Relaxed structures: R3m RbIO3(11-20) on Fd-3m Si(110)

3 cells of RbIO3(11-20) on 4 of Si(110), with [2-201] along [1-10]; the film is strained by −0.7% and −0.9% in the plane and +0.9% along its normal. The learned potential PET-MAD placed the film on the substrate, for up to three pairs of terminations. DFT then relaxed up to 6 Å on each side of the interface, with the rest of the substrate held and the rest of the film rigid, and the same atoms of each slab alone.

The interface (8 H, 18 I, 54 O, 18 Rb and 96 Si atoms), relaxed in r2SCAN+rVV10:
194
Lattice="7.6806 0 0 0 10.862 0 0 0 56" pbc="T T F"
H 0.008 2.223 6.896
H 3.848 2.223 6.896
H 1.932 4.58 6.896
H 5.772 4.58 6.896
H 0.008 7.654 6.896
H 3.848 7.654 6.896
H 1.932 10.011 6.896
H 5.772 10.011 6.896
Si 1.927 0.02 8.112
Si 5.768 0.02 8.112
Si 0.008 1.355 8.113
Si 3.849 1.355 8.113
Si 1.927 5.451 8.112
Si 5.768 5.451 8.112
Si 0.008 6.786 8.113
Si 3.849 6.786 8.113
Si 0.006 2.723 10.012
Si 3.846 2.723 10.012
Si 1.927 4.077 10.011
Si 5.767 4.077 10.011
Si 0.006 8.154 10.012
Si 3.846 8.154 10.012
Si 1.927 9.508 10.011
Si 5.767 9.508 10.011
Si 1.922 0.004 11.926
Si 5.763 0.004 11.926
Si 0.004 1.359 11.925
Si 3.844 1.359 11.925
Si 1.922 5.435 11.926
Si 5.763 5.435 11.926
Si 0.004 6.79 11.925
Si 3.844 6.79 11.925
Si 0 2.716 13.839
Si 3.84 2.716 13.839
Si 1.92 4.073 13.839
Si 5.76 4.073 13.839
Si 0 8.146 13.839
Si 3.84 8.146 13.839
Si 1.92 9.504 13.839
Si 5.76 9.504 13.839
Si 1.92 0 15.76
Si 5.76 0 15.76
Si 0 1.358 15.76
Si 3.84 1.358 15.76
Si 1.92 5.431 15.76
Si 5.76 5.431 15.76
Si 0 6.789 15.76
Si 3.84 6.789 15.76
Si 0 2.716 17.68
Si 3.84 2.716 17.68
Si 1.92 4.073 17.68
Si 5.76 4.073 17.68
Si 0 8.146 17.68
Si 3.84 8.146 17.68
Si 1.92 9.504 17.68
Si 5.76 9.504 17.68
Si 1.92 0 19.6
Si 5.76 0 19.6
Si 0 1.358 19.6
Si 3.84 1.358 19.6
Si 1.92 5.431 19.6
Si 5.76 5.431 19.6
Si 0 6.789 19.6
Si 3.84 6.789 19.6
Si 0 2.716 21.52
Si 3.84 2.716 21.52
Si 1.92 4.073 21.52
Si 5.76 4.073 21.52
Si 0 8.146 21.52
Si 3.84 8.146 21.52
Si 1.92 9.504 21.52
Si 5.76 9.504 21.52
Si 1.92 0 23.44
Si 5.76 0 23.44
Si 0 1.358 23.44
Si 3.84 1.358 23.44
Si 1.92 5.431 23.44
Si 5.76 5.431 23.44
Si 0 6.789 23.44
Si 3.84 6.789 23.44
Si 7.655 2.73 25.346
Si 1.936 4.037 25.322
Si 3.855 2.731 25.352
Si 5.755 4.129 25.412
Si 3.846 8.11 25.393
Si 0.016 8.155 25.361
Si 1.949 9.492 25.354
Si 5.732 9.508 25.389
Si 5.666 0.165 27.24
Si 0.141 6.612 27.174
Si 0.001 1.38 27.255
Si 3.723 1.48 27.34
Si 2.06 5.315 27.271
Si 1.874 10.848 27.253
Si 5.793 5.409 27.427
Si 3.888 6.814 27.374
Si 0.452 8.327 28.67
Si 5.226 9.365 28.796
O 6.581 8.523 29.113
Si 1.741 3.99 29.212
Si 7.665 2.435 29.314
Si 3.859 2.86 29.324
Si 5.944 4.05 29.363
Si 3.479 8.083 29.385
Si 1.892 9.876 29.417
O 1.421 5.167 30.446
O 3.959 1.829 30.708
O 6.85 6.536 31.747
I 0.025 4.942 31.817
I 5.216 8.87 31.903
I 2.701 1.267 32.086
O 1.725 2.786 32.209
Rb 3.885 5.072 32.191
Rb 6.5 1.269 32.31
O 3.743 9.981 32.307
Rb 1.333 8.394 32.417
O 1.172 5.523 33.153
O 3.845 1.694 33.425
O 6.235 9.323 33.48
O 1.145 0.157 33.872
O 6.204 3.791 33.863
O 3.636 7.308 33.914
Rb 1.312 3.123 35.218
Rb 6.387 6.785 35.157
O 6.588 0.955 35.302
I 5.204 3.178 35.265
O 3.96 4.505 35.294
I 2.615 6.756 35.3
O 1.389 8.108 35.324
Rb 3.909 10.262 35.286
I 0.085 10.431 35.252
O 1.149 0.087 36.635
O 6.269 3.708 36.635
O 3.709 7.328 36.635
O 3.709 1.902 37.109
O 1.149 5.523 37.109
O 6.269 9.143 37.109
Rb 6.413 1.296 38.465
I 2.599 1.405 38.463
O 1.319 2.741 38.462
Rb 3.853 4.917 38.465
I 0.038 5.026 38.463
O 6.439 6.361 38.462
Rb 1.293 8.537 38.465
I 5.159 8.647 38.463
O 3.879 9.982 38.462
O 3.709 1.897 39.819
O 1.149 5.518 39.819
O 6.269 9.139 39.819
O 1.149 0.092 40.293
O 6.269 3.712 40.293
O 3.709 7.333 40.293
O 6.439 0.93 41.646
Rb 1.293 3.106 41.649
I 5.159 3.216 41.648
O 3.879 4.551 41.646
Rb 6.413 6.727 41.649
I 2.599 6.836 41.648
O 1.319 8.172 41.646
Rb 3.853 10.348 41.649
I 0.038 10.457 41.648
O 1.149 0.087 43.004
O 6.269 3.708 43.004
O 3.709 7.328 43.004
O 3.709 1.902 43.478
O 1.149 5.523 43.478
O 6.269 9.143 43.478
Rb 6.401 1.214 44.827
I 2.616 1.335 44.838
O 1.387 2.699 44.82
Rb 3.841 4.835 44.827
I 0.056 4.956 44.838
O 6.507 6.32 44.82
Rb 1.28 8.456 44.827
I 5.176 8.576 44.838
O 3.947 9.941 44.82
O 3.602 1.879 46.285
O 1.042 5.5 46.285
O 6.162 9.12 46.285
O 6.121 3.59 46.461
O 3.561 7.211 46.461
O 1.001 10.832 46.461
Rb 1.337 3.121 47.923
Rb 6.457 6.742 47.923
Rb 3.897 10.363 47.923
O 6.549 0.942 48.009
O 3.989 4.563 48.009
O 1.429 8.184 48.009
I 5.311 3.289 48.072
I 2.751 6.91 48.072
I 0.191 10.531 48.072
O 1.415 0.46 49.147
O 6.535 4.081 49.147
O 3.975 7.702 49.147

The strained slab of R3m RbIO3(11-20) alone (18 I, 54 O and 18 Rb atoms), relaxed in r2SCAN+rVV10:
90
Lattice="7.6806 0 0 0 10.862 0 0 0 32" pbc="T T F"
O 4.123 2.415 6.932
O 1.562 6.036 6.931
O 6.682 9.657 6.931
I 2.902 1.646 7.998
I 0.342 5.266 7.998
I 5.462 8.887 7.998
Rb 6.63 1.472 8.127
O 1.602 2.922 8.057
Rb 4.069 5.093 8.127
O 6.722 6.543 8.057
Rb 1.508 8.713 8.127
O 4.162 10.164 8.058
O 3.709 1.953 9.592
O 1.149 5.574 9.592
O 6.27 9.194 9.592
O 1.212 0.227 9.787
O 6.333 3.847 9.787
O 3.773 7.468 9.787
O 6.697 1.049 11.231
Rb 1.449 3.196 11.243
I 5.348 3.31 11.22
O 4.137 4.67 11.231
Rb 6.57 6.816 11.243
I 2.788 6.931 11.22
O 1.576 8.291 11.231
Rb 4.01 10.437 11.243
I 0.227 10.552 11.22
O 1.305 0.249 12.578
O 6.425 3.87 12.578
O 3.865 7.491 12.578
O 3.865 2.065 13.053
O 1.305 5.685 13.053
O 6.425 9.306 13.053
Rb 6.569 1.458 14.408
I 2.755 1.568 14.407
O 1.475 2.903 14.405
Rb 4.009 5.079 14.408
I 0.194 5.188 14.407
O 6.595 6.524 14.405
Rb 1.449 8.7 14.408
I 5.315 8.809 14.407
O 4.035 10.144 14.405
O 3.865 2.06 15.763
O 1.305 5.68 15.763
O 6.425 9.301 15.763
O 1.305 0.254 16.237
O 6.425 3.875 16.237
O 3.865 7.496 16.237
O 6.595 1.093 17.59
Rb 1.449 3.269 17.593
I 5.315 3.378 17.591
O 4.035 4.713 17.59
Rb 6.569 6.889 17.593
I 2.755 6.999 17.591
O 1.475 8.334 17.59
Rb 4.009 10.51 17.593
I 0.194 10.619 17.591
O 1.305 0.249 18.947
O 6.425 3.87 18.947
O 3.865 7.491 18.947
O 3.865 2.065 19.421
O 1.305 5.685 19.421
O 6.425 9.306 19.421
Rb 6.557 1.377 20.771
I 2.772 1.497 20.782
O 1.543 2.862 20.763
Rb 3.997 4.997 20.771
I 0.212 5.118 20.782
O 6.663 6.482 20.763
Rb 1.436 8.618 20.771
I 5.332 8.739 20.782
O 4.103 10.103 20.763
O 3.758 2.041 22.228
O 1.198 5.662 22.228
O 6.318 9.283 22.228
O 1.157 0.132 22.404
O 6.277 3.753 22.404
O 3.717 7.373 22.404
Rb 1.493 3.284 23.867
Rb 6.613 6.904 23.867
Rb 4.053 10.525 23.867
O 6.705 1.105 23.953
I 5.467 3.452 24.016
O 4.145 4.725 23.953
I 2.907 7.073 24.016
O 1.585 8.346 23.953
I 0.347 10.693 24.016
O 1.571 0.623 25.09
O 6.691 4.243 25.09
O 4.131 7.864 25.09
